Relaxed structures from a DFT study of a free-standing (100) film of 6 cation layers cut from monoclinic (P21/c) Hf0.5Zr0.5O2; Hf and Zr in alternate planes, with 2 H2O taken up on each face per 27 Å² cell

They can include metastable forms, forms that only their symmetry keeps from distorting, and reference structures, such as a clean host or a free molecule. Many lattices were held, and may come from another functional. Learned potentials proposed many of the starting structures, and made any amorphous part.

A film (8 H, 6 Hf, 28 O and 6 Zr atoms), relaxed in r2SCAN+rVV10:
48
Lattice="5.2088 0 0 0 5.2685 0 0 0 31.3" pbc="T T F"
H 4.556 2.542 7.014
H 3.96 4.578 7.536
O 3.768 0.272 7.756
O 4.273 3.058 7.774
H 4.694 0.625 7.98
H 2.554 3.257 7.984
O 0.864 1.116 8.506
O 1.827 3.709 8.466
Zr 2.366 0.28 9.465
Hf 0.237 2.835 9.492
O 3.875 1.544 10.33
O 3.985 4.145 10.354
O 1.284 4.295 10.84
O 1.365 1.674 10.923
Zr 5 0.302 11.735
Hf 2.84 2.958 11.736
O 3.413 4.747 12.747
O 4.381 2.11 12.764
O 0.804 0.26 13.52
O 1.775 2.901 13.492
Hf 0.224 2.059 14.525
Zr 2.393 4.695 14.528
O 3.872 0.732 15.386
O 3.963 3.343 15.383
O 1.358 0.846 15.918
O 1.268 3.456 15.915
Hf 2.829 2.129 16.776
Zr 4.998 4.762 16.774
O 4.379 1.286 17.809
O 3.41 3.926 17.782
O 1.776 2.077 18.536
O 0.809 4.708 18.554
Hf 0.236 1.227 19.566
Zr 2.396 3.884 19.567
O 3.97 2.511 20.379
O 3.889 5.158 20.462
O 1.381 0.04 20.947
O 1.272 2.641 20.971
Hf 2.842 1.349 21.809
Zr 4.97 3.904 21.837
O 4.432 0.474 22.835
O 3.469 3.067 22.796
H 5.159 0.926 23.316
H 2.091 3.56 23.321
O 1.668 1.127 23.527
O 1.165 3.912 23.545
H 1.356 4.875 23.765
H 1.948 1.645 24.286

A film (8 H, 6 Hf, 28 O and 6 Zr atoms), relaxed in r2SCAN+rVV10:
48
Lattice="5.2088 0 0 0 5.2685 0 0 0 31.1" pbc="T T F"
H 4.196 2.221 7.024
H 3.703 4.76 7.104
O 3.578 0.341 7.561
O 4.225 3.005 7.588
H 5.113 0.631 7.877
H 2.636 3.24 7.863
O 0.722 1.002 8.325
O 1.829 3.618 8.313
Zr 2.414 0.23 9.247
Hf 0.174 2.855 9.277
O 3.853 1.549 10.149
O 3.945 4.162 10.141
O 1.248 4.288 10.65
O 1.345 1.672 10.656
Zr 4.993 0.315 11.529
Hf 2.798 2.953 11.526
O 3.391 4.752 12.533
O 4.366 2.126 12.557
O 0.787 0.269 13.313
O 1.757 2.897 13.284
Hf 0.2 2.066 14.319
Zr 2.378 4.701 14.315
O 3.853 0.738 15.176
O 3.94 3.35 15.176
O 1.339 0.851 15.712
O 1.247 3.463 15.703
Hf 2.807 2.135 16.569
Zr 4.978 4.768 16.564
O 4.358 1.292 17.6
O 3.39 3.932 17.575
O 1.754 2.085 18.327
O 0.788 4.715 18.346
Hf 0.214 1.235 19.357
Zr 2.375 3.892 19.358
O 3.949 2.519 20.171
O 3.868 5.167 20.254
O 1.36 0.049 20.739
O 1.251 2.649 20.762
Hf 2.821 1.358 21.602
Zr 4.951 3.913 21.627
O 4.407 0.479 22.631
O 3.451 3.074 22.589
H 5.135 0.934 23.109
H 2.075 3.571 23.11
O 1.643 1.139 23.316
O 1.148 3.923 23.332
H 1.337 4.886 23.553
H 1.922 1.658 24.076

A film (8 H, 6 Hf, 28 O and 6 Zr atoms), relaxed in r2SCAN+rVV10:
48
Lattice="5.2088 0 0 0 5.2685 0 0 0 30.8" pbc="T T F"
H 4.2 2.211 6.985
H 3.715 4.755 7.06
O 3.593 0.335 7.519
O 4.233 2.998 7.546
H 5.128 0.627 7.832
H 2.645 3.238 7.818
O 0.737 1 8.28
O 1.838 3.618 8.266
Zr 2.427 0.227 9.204
Hf 0.186 2.852 9.233
O 3.866 1.545 10.106
O 3.958 4.158 10.098
O 1.357 1.669 10.612
O 1.262 4.285 10.606
Zr 5.007 0.312 11.485
Hf 2.811 2.95 11.484
O 4.378 2.121 12.515
O 3.406 4.747 12.49
O 1.769 2.895 13.241
O 0.802 0.267 13.269
Hf 0.212 2.063 14.276
Zr 2.394 4.698 14.273
O 3.867 0.735 15.139
O 3.956 3.347 15.134
O 1.351 0.846 15.668
O 1.263 3.459 15.663
Hf 2.817 2.13 16.525
Zr 4.999 4.764 16.529
O 3.407 3.925 17.533
O 4.374 1.298 17.56
O 1.773 2.07 18.286
O 0.801 4.712 18.312
Hf 0.206 1.242 19.318
Zr 2.402 3.88 19.316
O 3.961 2.523 20.19
O 3.865 5.176 20.195
O 1.353 0.034 20.704
O 1.261 2.647 20.696
Hf 2.79 1.339 21.569
Zr 5.03 3.965 21.598
O 4.441 0.573 22.536
O 3.34 3.191 22.522
H 0.041 0.953 22.983
H 2.522 3.564 22.969
O 1.627 1.193 23.255
O 0.986 3.854 23.283
H 1.107 4.702 23.743
H 1.593 1.98 23.815

A film (8 H, 6 Hf, 28 O and 6 Zr atoms), relaxed in r2SCAN+rVV10:
48
Lattice="5.2088 0 0 0 5.2685 0 0 0 31.1" pbc="T T F"
H 3.315 5.16 7.005
H 3.881 1.984 7.554
O 3.549 0.438 7.759
O 4.058 2.931 7.827
H 0.021 0.651 8.017
H 3.121 3.267 8.039
O 0.75 1.103 8.5
O 1.723 3.758 8.521
Zr 2.368 0.201 9.487
Hf 0.239 2.905 9.524
O 3.846 1.536 10.384
O 3.949 4.16 10.355
O 1.339 1.678 10.868
O 1.251 4.287 10.95
Zr 4.977 0.322 11.768
Hf 2.818 2.939 11.76
O 4.374 2.118 12.801
O 3.41 4.732 12.771
O 0.804 0.271 13.549
O 1.772 2.886 13.521
Hf 0.217 2.059 14.561
Zr 2.389 4.694 14.552
O 3.865 0.731 15.418
O 3.958 3.344 15.415
O 1.264 3.457 15.943
O 1.351 0.844 15.952
Hf 2.819 2.128 16.805
Zr 4.998 4.762 16.81
O 4.377 1.297 17.839
O 3.407 3.924 17.814
O 1.776 2.068 18.567
O 0.802 4.71 18.593
Hf 0.209 1.241 19.599
Zr 2.404 3.879 19.596
O 3.964 2.522 20.47
O 3.868 5.174 20.476
O 1.356 0.033 20.983
O 1.264 2.645 20.976
Hf 2.794 1.338 21.849
Zr 5.034 3.964 21.877
O 4.448 0.574 22.814
O 3.343 3.192 22.801
H 2.525 3.564 23.249
H 0.048 0.953 23.262
O 1.633 1.192 23.537
O 0.988 3.853 23.565
H 1.108 4.699 24.027
H 1.599 1.98 24.095

A film (8 H, 6 Hf, 28 O and 6 Zr atoms), relaxed in r2SCAN+rVV10:
48
Lattice="5.2088 0 0 0 5.2685 0 0 0 31.4" pbc="T T F"
H 3.326 5.17 7.019
H 3.886 1.99 7.573
O 3.56 0.448 7.774
O 4.064 2.939 7.845
H 0.033 0.664 8.029
H 3.128 3.277 8.054
O 0.76 1.117 8.515
O 1.727 3.773 8.535
Zr 2.376 0.212 9.502
Hf 0.247 2.917 9.54
O 3.855 1.545 10.401
O 3.957 4.17 10.372
O 1.347 1.689 10.883
O 1.26 4.298 10.966
Zr 4.985 0.331 11.785
Hf 2.826 2.948 11.777
O 4.379 2.125 12.82
O 3.419 4.739 12.79
O 1.777 2.895 13.538
O 0.813 0.281 13.564
Hf 0.225 2.065 14.58
Zr 2.393 4.7 14.569
O 3.873 0.735 15.439
O 3.962 3.349 15.432
O 1.358 0.849 15.969
O 1.269 3.464 15.963
Hf 2.829 2.133 16.821
Zr 4.997 4.767 16.832
O 3.417 3.916 17.838
O 4.382 1.303 17.863
O 1.774 2.073 18.581
O 0.813 4.726 18.613
Hf 0.221 1.25 19.624
Zr 2.38 3.867 19.617
O 3.863 5.169 20.435
O 3.951 2.509 20.517
O 1.351 0.028 21.03
O 1.25 2.652 21.001
Hf 2.85 1.281 21.861
Zr 4.979 3.985 21.899
O 4.331 0.425 22.866
O 3.363 3.081 22.886
H 0.523 0.92 23.346
H 2.635 3.534 23.37
O 1.459 1.258 23.556
O 0.954 3.749 23.626
H 1.281 2.206 23.828
H 0.72 4.296 24.381
